Relaxed surfaces of TaNb4Fe4Si4 (I4/m)

Miller indices refer to the conventional cell with roughly a = 10.2 Å, c = 3.5 Å. A slab's termination, or an adsorbate's site, needn't be the most stable one. Unless it was free, the lattice is the bulk crystal's, which may come from another functional.

A (110) slab (16 Fe, 16 Nb, 16 Si and 4 Ta atoms), relaxed in r2SCAN:
52
Lattice="3.454 0 0 0 14.7031 0 0 0 29.3638" pbc="T T F"
Fe 1.727 4.705 7.642
Fe 0 12.056 7.642
Fe 0 3.497 8.717
Si 0 5.916 8.654
Fe 1.727 10.848 8.717
Si 1.727 13.268 8.654
Nb 0 0.473 8.848
Nb 1.727 7.825 8.848
Si 1.727 2.27 9.562
Si 0 9.622 9.562
Nb 1.727 4.878 10.504
Nb 0 12.229 10.504
Ta 0 7.328 10.995
Ta 1.727 14.68 10.995
Nb 0 2.428 11.534
Nb 1.727 9.779 11.534
Si 0 5.068 12.41
Si 1.727 12.42 12.41
Si 1.727 1.389 13.275
Fe 1.727 3.789 13.346
Si 0 8.741 13.275
Fe 0 11.14 13.346
Nb 1.727 6.821 13.417
Nb 0 14.172 13.417
Fe 0 2.34 14.558
Fe 1.727 9.691 14.558
Fe 0 5.012 14.806
Fe 1.727 12.364 14.806
Nb 1.727 0.531 15.947
Nb 0 7.882 15.947
Fe 1.727 3.563 16.018
Fe 0 10.914 16.018
Si 1.727 5.962 16.089
Si 0 13.314 16.089
Si 0 2.283 16.954
Si 1.727 9.635 16.954
Nb 0 4.924 17.829
Nb 1.727 12.275 17.829
Ta 0 0.023 18.369
Ta 1.727 7.375 18.369
Nb 1.727 2.474 18.86
Nb 0 9.825 18.86
Si 1.727 5.081 19.802
Si 0 12.433 19.802
Nb 0 6.879 20.516
Nb 1.727 14.23 20.516
Fe 0 3.855 20.647
Fe 1.727 11.206 20.647
Si 0 1.435 20.71
Si 1.727 8.787 20.71
Fe 1.727 2.647 21.722
Fe 0 9.998 21.722

A (121) slab (32 Fe, 32 Nb, 32 Si and 8 Ta atoms), relaxed in r2SCAN:
104
Lattice="10.9554 0 0 -2.178 12.291 0 0 0 26.6309" pbc="T T F"
Fe 7.869 11.474 7.691
Si 9.484 1.47 7.841
Si 2.905 7.475 8.014
Fe 6.278 9.648 8.152
Fe 5.682 11.951 8.538
Si -1.239 10.295 8.631
Nb 7.081 2.31 8.702
Si 5.283 4.168 8.683
Fe 1.411 5.667 8.678
Nb 0.541 8.425 8.707
Si 5.645 0.029 9.167
Nb 10.151 3.535 9.192
Si -0.877 6.172 9.174
Nb 3.667 9.642 9.158
Ta 7.639 5.21 9.3
Ta 1.073 11.354 9.299
Nb 0.758 0.617 9.357
Nb 5.145 6.756 9.402
Nb 4.072 1.98 9.808
Nb 8.424 8.081 9.815
Fe 3.276 4.72 9.869
Fe 7.617 10.741 9.918
Si 1.644 2.964 10.103
Fe 9.12 0.915 10.179
Fe 2.524 7.11 10.337
Si 5.998 9.002 10.385
Si 8.29 3.089 10.808
Si 1.739 9.281 10.782
Fe 5.193 11.201 10.817
Fe 0.797 5.073 10.87
Fe 6.684 1.303 11.072
Fe 0.134 7.456 11.094
Nb 5.888 4.09 11.301
Nb -0.698 10.241 11.276
Si 8.53 12.14 11.599
Si 4.161 5.996 11.66
Nb 9.104 5.337 11.772
Nb 2.534 11.501 11.773
Ta 2.207 0.859 11.871
Ta 6.613 6.972 11.937
Nb -0.256 2.496 12.024
Nb 4.096 8.643 12.094
Si 4.678 1.81 12.266
Si 9.07 7.947 12.287
Nb 2.872 3.679 12.501
Fe 8.659 0.328 12.623
Nb 7.299 9.828 12.562
Fe 2.107 6.436 12.672
Fe 1.369 8.871 13.04
Fe 7.935 2.738 13.059
Si 0.519 4.689 13.15
Si 4.931 10.841 13.155
Si 7.201 4.9 13.477
Si 0.611 11.039 13.473
Fe 6.351 0.718 13.588
Fe -0.214 6.85 13.568
Fe 5.614 3.153 13.956
Fe -0.938 9.26 14.005
Nb 4.849 5.91 14.127
Nb -1.757 12.051 14.066
Si 9.605 1.641 14.34
Si 3.042 7.778 14.362
Nb 3.624 0.945 14.534
Nb 7.976 7.093 14.603
Ta 1.107 2.616 14.69
Ta 5.514 8.729 14.757
Nb 9.572 4.251 14.855
Nb 3.009 10.379 14.854
Si 3.56 3.593 14.968
Si 7.969 9.74 15.028
Nb 1.833 5.499 15.327
Nb 6.241 11.638 15.351
Fe 7.586 2.132 15.534
Fe 1.036 8.286 15.555
Si 5.982 0.308 15.846
Fe 6.924 4.516 15.758
Si -0.57 6.5 15.82
Fe 0.35 10.679 15.811
Si 1.723 0.587 16.242
Fe 5.196 2.479 16.291
Fe -1.399 8.674 16.449
Si 6.077 6.625 16.524
Fe 8.881 11.139 16.71
Nb 10.252 1.507 16.813
Fe 4.445 4.869 16.758
Nb 3.649 7.608 16.82
Nb 2.576 2.832 17.225
Ta 0.082 4.379 17.327
Nb 6.963 8.972 17.27
Ta 4.47 10.525 17.329
Nb 8.526 6.053 17.436
Si 8.598 3.417 17.453
Si 2.076 9.56 17.46
Nb 1.875 12.237 17.47
Nb 7.18 1.164 17.921
Fe 6.31 3.921 17.948
Si 2.438 5.421 17.944
Nb 0.639 7.278 17.926
Si 6.782 11.585 17.997
Fe -0.139 9.927 18.09
Fe -0.733 12.231 18.475
Si 4.816 2.113 18.614
Si 9.192 8.119 18.787
Fe 8.63 10.406 18.936

A (210) slab (24 Fe, 24 Nb, 24 Si and 6 Ta atoms), relaxed in r2SCAN:
78
Lattice="3.454 0 0 0 23.2476 0 0 0 29.1392" pbc="T T F"
Fe 1.727 11.31 7.507
Si 1.727 8.88 8.143
Si 1.727 5.072 8.37
Fe 0 12.887 8.359
Nb 1.727 2.278 8.785
Nb 0 7.137 8.917
Fe 0 10.242 8.922
Nb 0 16.22 8.859
Ta 0 23.238 8.928
Si 1.727 18.179 8.969
Si 1.727 14.304 9.238
Nb 1.727 20.959 9.261
Fe 0 4.259 9.788
Fe 1.727 11.931 9.933
Si 0 1.997 10.644
Fe 1.727 5.907 10.712
Nb 1.727 8.999 10.881
Nb 0 18.828 10.851
Ta 1.727 16.334 11.043
Si 0 21.581 10.953
Si 0 10.988 11.225
Nb 0 13.801 11.266
Nb 1.727 0.266 11.397
Fe 1.727 3.343 11.478
Si 0 7.199 11.625
Fe 1.727 20.645 12.226
Fe 0 4.909 12.412
Si 1.727 18.338 12.824
Nb 1.727 11.744 12.991
Si 1.727 14.556 13.034
Ta 0 9.275 13.297
Fe 0 22.244 13.259
Nb 0 2.058 13.417
Nb 0 16.529 13.497
Nb 1.727 6.822 13.605
Si 1.727 4.043 13.764
Fe 0 19.616 13.792
Si 1.727 0.294 14.166
Fe 0 13.633 14.315
Fe 1.727 21.239 14.825
Si 0 11.33 14.973
Fe 1.727 15.256 15.348
Si 0 7.581 15.376
Nb 0 4.802 15.535
Nb 1.727 18.343 15.643
Nb 1.727 9.567 15.723
Ta 1.727 2.348 15.843
Fe 1.727 12.628 15.881
Si 0 20.315 16.106
Nb 0 23.128 16.149
Si 0 16.534 16.316
Fe 1.727 6.715 16.728
Fe 0 14.227 16.914
Si 1.727 4.425 17.515
Fe 0 8.281 17.661
Nb 0 11.358 17.742
Si 1.727 0.636 17.915
Nb 1.727 21.071 17.874
Ta 0 18.537 18.097
Si 1.727 13.29 18.186
Nb 0 2.625 18.259
Nb 1.727 16.043 18.288
Fe 0 5.717 18.428
Si 1.727 9.627 18.496
Fe 0 22.941 19.206
Fe 1.727 7.365 19.352
Nb 0 13.911 19.879
Si 0 20.568 19.901
Fe 1.727 1.382 20.218
Nb 1.727 4.487 20.223
Ta 1.727 11.633 20.212
Si 0 16.692 20.171
Nb 1.727 18.651 20.281
Nb 0 9.346 20.355
Si 0 6.552 20.77
Fe 1.727 21.984 20.781
Si 0 2.744 20.996
Fe 0 0.314 21.633

A (100) slab (16 Fe, 16 Nb, 16 Si and 4 Ta atoms), relaxed in r2SCAN:
52
Lattice="3.454 0 0 0 10.3966 0 0 0 35.685" pbc="T T F"
Si 0 0.701 7.458
Nb 1.727 9.3 8.138
Nb 1.727 2.101 8.826
Fe 0 4.338 8.937
Fe 1.727 6.152 9.173
Si 0 7.801 9.34
Ta 0 0.029 10.082
Si 0 2.643 10.703
Fe 1.727 4.214 10.86
Fe 0 6.066 11.038
Nb 1.727 8.302 11.378
Nb 1.727 1.356 12.137
Si 1.727 5.824 12.633
Si 0 9.767 12.648
Nb 0 3.878 13.183
Nb 0 7.274 13.906
Fe 1.727 9.536 14.218
Fe 0 1.029 14.39
Si 1.727 2.607 14.623
Ta 1.727 5.2 15.236
Si 1.727 7.791 15.868
Fe 0 9.364 16.107
Fe 1.727 0.864 16.28
Nb 0 3.126 16.57
Nb 0 6.524 17.311
Si 1.727 4.574 17.834
Si 0 0.624 17.851
Nb 1.727 9.071 18.374
Nb 1.727 2.073 19.114
Fe 0 4.335 19.404
Fe 1.727 6.231 19.578
Si 0 7.804 19.817
Ta 0 10.395 20.449
Si 0 2.591 21.062
Fe 1.727 4.169 21.294
Fe 0 6.06 21.466
Nb 1.727 8.322 21.778
Nb 1.727 1.321 22.502
Si 1.727 5.828 23.037
Si 0 9.771 23.051
Nb 0 3.842 23.547
Nb 0 7.293 24.307
Fe 1.727 9.53 24.646
Fe 0 0.984 24.824
Si 1.727 2.556 24.982
Ta 1.727 5.17 25.603
Si 1.727 7.795 26.345
Fe 0 9.444 26.512
Fe 1.727 0.861 26.748
Nb 0 3.098 26.858
Nb 0 6.295 27.546
Si 1.727 4.498 28.226

A (310) slab (32 Fe, 32 Nb, 32 Si and 8 Ta atoms), relaxed in r2SCAN:
104
Lattice="3.454 0 0 0 32.877 0 0 0 29.2572" pbc="T T F"
Nb 1.727 25.181 7.825
Ta 0 23.055 8.269
Fe 1.727 11.091 8.447
Fe 0 27.35 8.487
Nb 1.727 20.834 8.906
Si 1.727 18.063 8.973
Si 0 1.362 9.088
Fe 0 12.762 9.075
Nb 0 16.11 9.125
Fe 1.727 29.025 9.247
Nb 1.727 32.336 9.23
Si 1.727 8.783 9.41
Si 0 25.258 9.7
Si 1.727 14.271 9.76
Si 0 30.538 9.925
Fe 0 10.231 9.997
Si 1.727 5.075 10.16
Fe 1.727 26.708 10.302
Nb 0 7.168 10.417
Si 0 21.688 10.497
Nb 1.727 23.665 10.692
Nb 1.727 2.37 10.757
Fe 1.727 12.025 10.776
Nb 0 18.95 10.762
Fe 0 28.381 11.03
Ta 1.727 16.518 11.276
Ta 0 32.819 11.408
Fe 0 4.441 11.669
Nb 0 14.049 11.836
Fe 1.727 20.929 11.88
Nb 1.727 30.406 12.014
Nb 1.727 9.261 12.112
Si 0 11.268 12.182
Fe 1.727 6.181 12.385
Nb 0 25.683 12.433
Si 1.727 27.695 12.485
Si 0 2.255 12.743
Fe 0 22.645 12.693
Si 1.727 18.734 12.779
Si 0 7.589 13.094
Fe 1.727 3.705 13.42
Si 1.727 24.049 13.416
Si 1.727 15.033 13.488
Fe 0 20.124 13.57
Nb 0 17.042 13.688
Si 0 31.432 13.663
Nb 1.727 0.593 13.753
Nb 1.727 12.252 13.829
Nb 0 28.687 14.14
Fe 0 5.427 14.167
Fe 1.727 21.865 14.377
Ta 0 9.858 14.474
Ta 1.727 26.308 14.786
Fe 0 14.3 14.882
Nb 1.727 7.478 15.12
Fe 1.727 30.739 15.094
Nb 0 23.913 15.429
Nb 0 2.696 15.507
Si 1.727 4.733 15.598
Nb 1.727 19.123 15.57
Fe 1.727 16.041 15.688
Si 0 12.116 15.843
Si 0 21.132 15.77
Fe 0 32.46 15.84
Si 1.727 28.576 16.166
Si 1.727 1.033 16.518
Si 0 17.431 16.479
Fe 1.727 13.52 16.566
Si 0 8.471 16.774
Nb 1.727 10.483 16.826
Fe 0 29.984 16.876
Si 1.727 24.897 17.076
Nb 0 26.904 17.148
Nb 0 5.76 17.246
Fe 0 15.236 17.379
Nb 1.727 22.115 17.422
Fe 1.727 31.724 17.592
Ta 1.727 3.346 17.853
Ta 0 19.646 17.983
Fe 1.727 7.785 18.23
Nb 0 0.918 18.504
Nb 1.727 17.215 18.496
Fe 0 24.139 18.483
Nb 0 12.5 18.567
Si 1.727 14.477 18.761
Nb 1.727 28.997 18.843
Fe 0 9.458 18.958
Si 0 31.09 19.1
Si 1.727 5.628 19.336
Fe 1.727 25.933 19.262
Si 0 21.894 19.498
Si 1.727 10.908 19.559
Si 0 27.381 19.849
Nb 0 3.83 20.03
Fe 0 7.141 20.013
Nb 1.727 20.054 20.133
Si 1.727 1.926 20.173
Fe 1.727 23.402 20.184
Si 0 18.101 20.286
Nb 0 15.331 20.353
Fe 1.727 8.817 20.774
Fe 0 25.074 20.812
Ta 1.727 13.109 20.989
Nb 0 10.984 21.434

A (001) slab (24 Fe, 24 Nb, 24 Si and 6 Ta atoms), relaxed in r2SCAN:
78
Lattice="10.3966 0 0 0 10.3966 0 0 0 23.5351" pbc="T T F"
Si 2.65 0.717 7.322
Si 9.679 2.65 7.322
Si 0.717 7.747 7.322
Si 7.747 9.679 7.322
Fe 5.988 0.9 7.535
Fe 0.9 4.409 7.535
Fe 9.497 5.988 7.535
Fe 4.409 9.497 7.535
Ta 0 0 7.639
Nb 3.911 3.078 7.622
Nb 7.32 3.91 7.622
Nb 3.077 6.486 7.622
Nb 6.486 7.319 7.622
Nb 8.327 1.325 9.133
Nb 1.325 2.07 9.133
Nb 9.072 8.326 9.133
Nb 2.07 9.071 9.133
Fe 4.143 0.891 9.216
Si 5.86 2.595 9.19
Fe 9.505 4.143 9.216
Si 2.595 4.536 9.19
Ta 5.198 5.198 9.165
Si 7.802 5.86 9.19
Fe 0.891 6.253 9.216
Si 4.536 7.802 9.19
Fe 6.254 9.505 9.216
Ta 0 0 10.891
Si 2.579 0.631 10.897
Fe 6.067 1.032 10.905
Si 9.765 2.579 10.896
Nb 3.885 3.12 10.925
Nb 7.276 3.885 10.925
Fe 1.032 4.329 10.905
Fe 9.364 6.067 10.905
Nb 3.12 6.511 10.925
Nb 6.511 7.276 10.925
Si 0.631 7.817 10.896
Fe 4.329 9.364 10.905
Si 7.817 9.765 10.897
Fe 4.166 0.869 12.63
Nb 8.319 1.313 12.61
Nb 1.313 2.078 12.61
Si 5.83 2.619 12.639
Fe 9.528 4.166 12.63
Si 2.619 4.567 12.639
Ta 5.198 5.198 12.644
Si 7.778 5.83 12.639
Fe 0.869 6.231 12.63
Si 4.567 7.777 12.639
Nb 9.084 8.319 12.61
Nb 2.078 9.084 12.61
Fe 6.231 9.528 12.63
Si 2.603 0.662 14.345
Fe 6.09 1.055 14.319
Si 9.735 2.603 14.345
Fe 1.055 4.307 14.319
Fe 9.341 6.09 14.319
Si 0.662 7.793 14.345
Fe 4.307 9.341 14.319
Si 7.793 9.735 14.345
Ta 0 0 14.37
Nb 3.873 3.128 14.403
Nb 7.268 3.873 14.403
Nb 3.128 6.523 14.403
Nb 6.523 7.268 14.403
Nb 8.276 1.288 15.913
Nb 1.288 2.121 15.913
Ta 5.198 5.198 15.896
Nb 9.109 8.275 15.913
Nb 2.121 9.109 15.913
Fe 4.299 0.789 16
Fe 9.607 4.298 16
Fe 0.789 6.098 16
Fe 6.098 9.607 16
Si 5.916 2.548 16.213
Si 2.548 4.481 16.213
Si 7.848 5.915 16.213
Si 4.481 7.848 16.213

A (211) slab (32 Fe, 32 Nb, 32 Si and 8 Ta atoms), relaxed in r2SCAN with the first 40 atoms held:
104
Lattice="10.9554 0 0 2.178 12.291 0 0 0 25.5689" pbc="T T F"
Si 4.104 6.053 10.642
Si 10.671 12.198 10.642
Nb 9.534 2.344 10.848
Si 7.16 3.845 10.833
Nb 5.145 8.49 10.848
Si 2.772 9.991 10.833
Si 11.451 4.049 11.172
Nb 9.077 5.549 11.158
Si 7.062 10.194 11.172
Nb 4.688 11.695 11.158
Si 3.552 1.841 11.363
Si 10.118 7.987 11.363
Fe 5.204 0.147 11.782
Fe 11.771 6.292 11.782
Fe 5.588 2.651 12.204
Fe 12.155 8.796 12.204
Nb 2.892 4.152 12.317
Nb 9.459 10.297 12.317
Ta 1.089 1.748 12.389
Ta 7.656 7.894 12.389
Nb 5.853 5.491 12.461
Nb 12.419 11.636 12.461
Fe 7.545 0.846 12.574
Fe 3.156 6.991 12.574
Fe 7.929 3.35 12.995
Fe 3.54 9.495 12.995
Si 9.582 1.655 13.415
Si 5.193 7.801 13.415
Nb 10.623 4.093 13.62
Si 8.249 5.594 13.606
Nb 6.234 10.238 13.62
Si 3.861 11.739 13.606
Nb 3.599 1.152 13.93
Si 1.584 5.797 13.944
Nb 10.166 7.298 13.93
Si 8.151 11.942 13.944
Si 4.641 3.59 14.136
Si 11.207 9.735 14.136
Fe 6.293 1.895 14.555
Fe 1.905 8.041 14.555
Fe 1.279 5.884 7.674
Fe 7.845 12.03 7.674
Si 6.12 2.1 7.917
Si 2.951 4.221 7.933
Si 1.731 8.245 7.917
Si 9.518 10.367 7.933
Nb 8.327 0.563 8.214
Nb 3.939 6.708 8.214
Si 10.304 2.239 8.276
Si 5.915 8.385 8.276
Nb 8.086 3.659 8.532
Si 8.976 6.136 8.513
Nb 3.697 9.804 8.532
Si 4.587 12.282 8.513
Fe 10.709 4.518 8.978
Fe 6.321 10.664 8.978
Fe 4.448 0.941 9.356
Fe 11.015 7.086 9.356
Ta 0.004 0.013 9.571
Nb 1.748 2.403 9.556
Nb 4.797 3.728 9.646
Ta 6.571 6.159 9.571
Nb 8.314 8.549 9.556
Nb 11.364 9.873 9.646
Fe 2.05 5.253 9.886
Fe 8.617 11.399 9.886
Fe 6.804 1.572 10.181
Fe 2.415 7.717 10.181
Fe 6.66 4.458 15.034
Fe 2.272 10.603 15.034
Nb 3.982 5.898 15.122
Nb 10.548 12.044 15.122
Ta 2.173 3.465 15.151
Ta 8.74 9.61 15.151
Nb 0.373 1.069 15.255
Fe 8.597 2.549 15.341
Nb 6.94 7.215 15.255
Fe 4.208 8.695 15.341
Fe 9.003 5.149 15.728
Fe 4.615 11.295 15.728
Si 10.646 3.433 16.123
Si 6.257 9.579 16.123
Nb 11.719 5.82 16.313
Nb 7.33 11.965 16.313
Si 2.885 1.156 16.562
Nb 4.692 2.927 16.611
Si 9.452 7.301 16.562
Nb 11.259 9.073 16.611
Si 6.955 1.41 16.969
Si 2.566 7.555 16.969
Fe 7.457 3.688 17.184
Si 5.638 5.267 17.184
Fe 3.068 9.833 17.184
Si 12.204 11.413 17.184
Fe 1.134 0.04 17.649
Nb 9.526 1.599 17.592
Fe 7.7 6.186 17.649
Nb 5.137 7.744 17.592
Ta 3.136 5.13 17.722
Ta 9.703 11.276 17.722
Nb 1.507 2.973 17.794
Nb 8.074 9.118 17.794
Fe 9.643 4.583 17.921
Fe 5.254 10.729 17.921

A (130) slab (32 Fe, 32 Nb, 32 Si and 8 Ta atoms), relaxed in r2SCAN:
104
Lattice="3.454 0 0 0 32.877 0 0 0 28.0508" pbc="T T F"
Si 1.727 27.015 7.621
Si 0 10.421 7.704
Fe 1.727 8.826 7.844
Ta 1.727 29.604 7.76
Fe 0 25.362 8.043
Si 0 2.932 8.071
Si 1.727 19.494 8.135
Fe 0 7.039 8.292
Fe 1.727 23.537 8.405
Nb 1.727 4.723 8.887
Nb 0 21.27 8.982
Nb 0 31.416 9.138
Nb 1.727 1.316 9.206
Nb 1.727 15.287 9.162
Nb 0 17.862 9.268
Nb 1.727 11.478 9.38
Nb 0 28.064 9.423
Fe 0 9.257 9.78
Si 0 13.421 9.84
Fe 1.727 25.784 9.83
Fe 1.727 7.471 10.124
Fe 0 23.969 10.247
Si 1.727 29.796 10.264
Si 0 5.921 10.455
Si 1.727 22.427 10.578
Ta 0 3.255 10.732
Ta 1.727 19.772 10.803
Si 0 0.616 10.963
Si 1.727 17.139 11.017
Fe 0 15.53 11.139
Si 1.727 9.598 11.309
Fe 1.727 31.944 11.271
Si 0 26.059 11.425
Fe 1.727 13.656 11.552
Fe 0 30.081 11.774
Nb 0 11.416 11.965
Nb 1.727 27.828 12.202
Nb 1.727 5.214 12.254
Nb 0 7.927 12.424
Nb 0 21.697 12.365
Nb 1.727 24.374 12.574
Nb 1.727 1.736 12.651
Nb 0 18.204 12.699
Fe 1.727 15.905 13.052
Fe 0 32.387 13.109
Si 0 3.518 13.376
Fe 0 14.084 13.411
Si 1.727 19.986 13.448
Fe 1.727 30.527 13.566
Si 1.727 12.52 13.68
Ta 1.727 9.868 13.948
Si 0 28.953 13.862
Ta 0 26.296 14.103
Si 1.727 7.212 14.187
Si 0 23.644 14.371
Fe 0 5.638 14.483
Si 0 16.178 14.603
Fe 1.727 22.081 14.64
Si 1.727 32.647 14.674
Fe 1.727 3.778 14.941
Fe 0 20.26 14.999
Nb 0 1.552 15.399
Nb 1.727 17.961 15.352
Nb 0 11.791 15.478
Nb 1.727 28.237 15.626
Nb 1.727 14.467 15.687
Nb 0 8.337 15.847
Nb 0 30.951 15.795
Nb 1.727 24.749 16.086
Fe 1.727 6.083 16.275
Fe 0 22.508 16.499
Si 1.727 10.106 16.626
Si 0 26.566 16.741
Fe 0 4.22 16.779
Fe 1.727 20.634 16.912
Si 0 19.026 17.034
Si 1.727 2.671 17.087
Ta 0 16.393 17.248
Ta 1.727 0.033 17.317
Si 0 13.738 17.473
Si 1.727 30.244 17.594
Si 0 6.369 17.785
Fe 1.727 12.195 17.804
Fe 0 28.693 17.925
Fe 0 10.381 18.221
Si 1.727 22.743 18.212
Fe 1.727 26.907 18.271
Nb 1.727 8.101 18.627
Nb 0 24.687 18.67
Nb 0 1.971 18.843
Nb 1.727 18.303 18.784
Nb 1.727 4.748 18.912
Nb 0 20.877 18.889
Nb 1.727 14.894 19.069
Nb 0 31.441 19.162
Fe 0 12.627 19.646
Fe 1.727 29.126 19.757
Si 0 16.671 19.917
Si 1.727 0.355 19.979
Fe 1.727 10.802 20.008
Fe 0 27.338 20.206
Ta 0 6.561 20.29
Si 1.727 25.743 20.347
Si 0 9.15 20.43

A (101) slab (32 Fe, 32 Nb, 32 Si and 8 Ta atoms), relaxed in r2SCAN with the first 38 atoms held:
104
Lattice="10.3966 0 0 0 10.9554 0 0 0 27.5184" pbc="T T F"
Fe 4.167 2.451 11.277
Fe 9.366 7.929 11.277
Fe 6.229 0.816 11.82
Fe 1.031 6.293 11.82
Nb 2.071 0.375 11.967
Nb 7.27 5.853 11.967
Nb 3.872 5.145 12.202
Nb 9.07 10.623 12.202
Si 9.771 4.641 12.369
Si 4.573 10.118 12.369
Fe 6.06 3.156 12.862
Fe 0.862 8.634 12.862
Si 2.595 2.772 12.99
Si 7.793 8.249 12.99
Ta 0 2.178 13.188
Ta 5.198 7.656 13.188
Si 7.802 1.584 13.385
Si 2.603 7.062 13.385
Fe 4.336 1.199 13.513
Fe 9.535 6.677 13.513
Si 5.824 5.193 14.006
Si 0.626 10.671 14.006
Nb 1.326 4.688 14.173
Nb 6.525 10.166 14.173
Nb 8.325 3.981 14.408
Nb 3.127 9.459 14.408
Fe 4.167 3.54 14.555
Fe 9.366 9.018 14.555
Fe 6.229 1.905 15.098
Fe 1.031 7.382 15.098
Nb 2.071 1.464 15.245
Nb 7.27 6.942 15.245
Nb 9.07 0.757 15.48
Nb 3.872 6.234 15.48
Si 4.573 0.252 15.647
Si 9.771 5.73 15.647
Fe 6.06 4.245 16.14
Fe 0.862 9.723 16.14
Si 5.83 2.968 7.452
Si 0.632 8.446 7.452
Nb 1.39 2.557 7.815
Nb 6.588 8.035 7.815
Nb 8.119 1.764 8.018
Nb 2.921 7.242 8.018
Fe 4.425 1.139 8.123
Fe 9.623 6.617 8.123
Fe 1.2 5.131 8.468
Fe 6.399 10.609 8.468
Si 9.699 3.668 8.811
Nb 7.234 4.717 8.77
Si 4.501 9.146 8.811
Nb 2.036 10.194 8.77
Nb 3.807 3.978 8.934
Nb 9.005 9.455 8.934
Si 2.654 1.627 9.709
Fe 6.09 2.06 9.666
Si 7.853 7.105 9.709
Fe 0.891 7.538 9.666
Ta 0.002 1.151 9.859
Ta 5.2 6.628 9.859
Si 7.822 0.459 10.155
Si 2.623 5.937 10.155
Fe 4.366 0.06 10.257
Fe 9.565 5.538 10.257
Si 5.781 4.138 10.726
Si 0.582 9.616 10.726
Nb 1.3 3.567 10.879
Nb 6.499 9.044 10.879
Nb 8.345 2.921 11.083
Nb 3.146 8.399 11.083
Si 2.592 3.857 16.25
Si 7.791 9.335 16.25
Ta 10.392 3.26 16.469
Ta 5.194 8.738 16.469
Si 7.79 2.658 16.673
Si 2.592 8.136 16.673
Fe 4.344 2.281 16.854
Fe 9.542 7.759 16.854
Si 0.641 0.814 17.296
Si 5.839 6.292 17.296
Nb 6.506 0.293 17.463
Nb 1.308 5.77 17.463
Nb 8.327 5.064 17.674
Nb 3.128 10.542 17.674
Fe 4.149 4.642 17.808
Fe 9.347 10.12 17.808
Fe 6.258 2.937 18.435
Fe 1.059 8.415 18.435
Nb 2.061 2.628 18.471
Nb 7.259 8.105 18.471
Nb 9.089 1.835 18.699
Nb 3.891 7.313 18.699
Si 4.495 1.313 19.055
Si 9.693 6.791 19.055
Fe 6.083 5.184 19.369
Fe 0.885 10.662 19.369
Ta 0.003 4.272 19.525
Ta 5.201 9.75 19.525
Si 2.575 5.022 19.644
Si 7.773 10.499 19.644
Fe 4.4 3.515 19.889
Fe 9.598 8.992 19.889
Si 7.863 3.74 19.985
Si 2.664 9.218 19.985

A (120) slab (24 Fe, 24 Nb, 24 Si and 6 Ta atoms, net moment 1.1 μB), relaxed in r2SCAN with the first 34 atoms held:
78
Lattice="3.454 0 0 0 23.2476 0 0 0 29.9716" pbc="T T F"
Fe 0 1.232 12.035
Si 1.727 9.023 12.1
Fe 0 7.511 12.591
Nb 1.727 16.485 12.564
Fe 1.727 22.711 12.731
Nb 0 13.736 12.758
Si 0 21.199 13.223
Fe 1.727 5.742 13.287
Si 1.727 1.724 13.547
Nb 0 10.364 13.611
Ta 0 18.598 13.823
Nb 0 3.584 14.036
Si 1.727 12.225 14.1
Fe 1.727 8.206 14.36
Si 0 15.997 14.424
Nb 0 0.212 14.889
Fe 1.727 14.485 14.916
Fe 0 6.438 15.055
Nb 1.727 20.711 15.083
Si 1.727 4.926 15.547
Fe 0 12.716 15.611
Si 0 8.698 15.872
Nb 1.727 17.339 15.936
Ta 1.727 2.325 16.148
Nb 1.727 10.559 16.36
Si 0 19.199 16.424
Fe 0 15.181 16.685
Si 1.727 22.971 16.749
Nb 1.727 7.186 17.213
Fe 0 21.46 17.241
Nb 0 4.437 17.408
Fe 1.727 13.412 17.38
Si 0 11.9 17.872
Fe 1.727 19.691 17.936
Si 1.727 18.248 7.552
Fe 0 16.696 7.881
Fe 1.727 15.02 8.594
Si 1.727 10.928 8.917
Nb 0 19.538 9.065
Ta 0 4.735 9.393
Nb 0 12.811 9.489
Si 1.727 21.46 9.455
Si 0 2.146 9.678
Fe 1.727 17.423 9.775
Fe 1.727 0.541 10.282
Nb 0 9.475 10.259
Fe 0 15.706 10.351
Nb 1.727 6.721 10.521
Si 1.727 14.212 10.885
Fe 0 22.031 10.92
Si 0 17.973 11.245
Nb 1.727 3.425 11.276
Ta 1.727 11.606 11.511
Nb 1.727 19.859 11.701
Si 0 5.261 11.842
Si 1.727 15.635 18.21
Nb 0 1.042 18.323
Ta 0 9.314 18.461
Nb 0 17.491 18.583
Si 1.727 2.932 18.733
Fe 1.727 22.141 19.042
Si 0 6.704 19.087
Nb 0 14.195 19.489
Fe 1.727 5.206 19.618
Nb 1.727 11.437 19.713
Fe 0 20.341 19.72
Si 1.727 18.747 20.073
Fe 0 3.473 20.203
Nb 1.727 8.104 20.484
Si 0 22.577 20.723
Ta 1.727 16.234 20.761
Nb 1.727 1.323 20.899
Si 0 9.987 21.053
Fe 0 5.872 21.372
Nb 1.727 20.784 21.668
Nb 0 18.241 21.8
Fe 1.727 4.164 22.061
Si 0 2.605 22.417
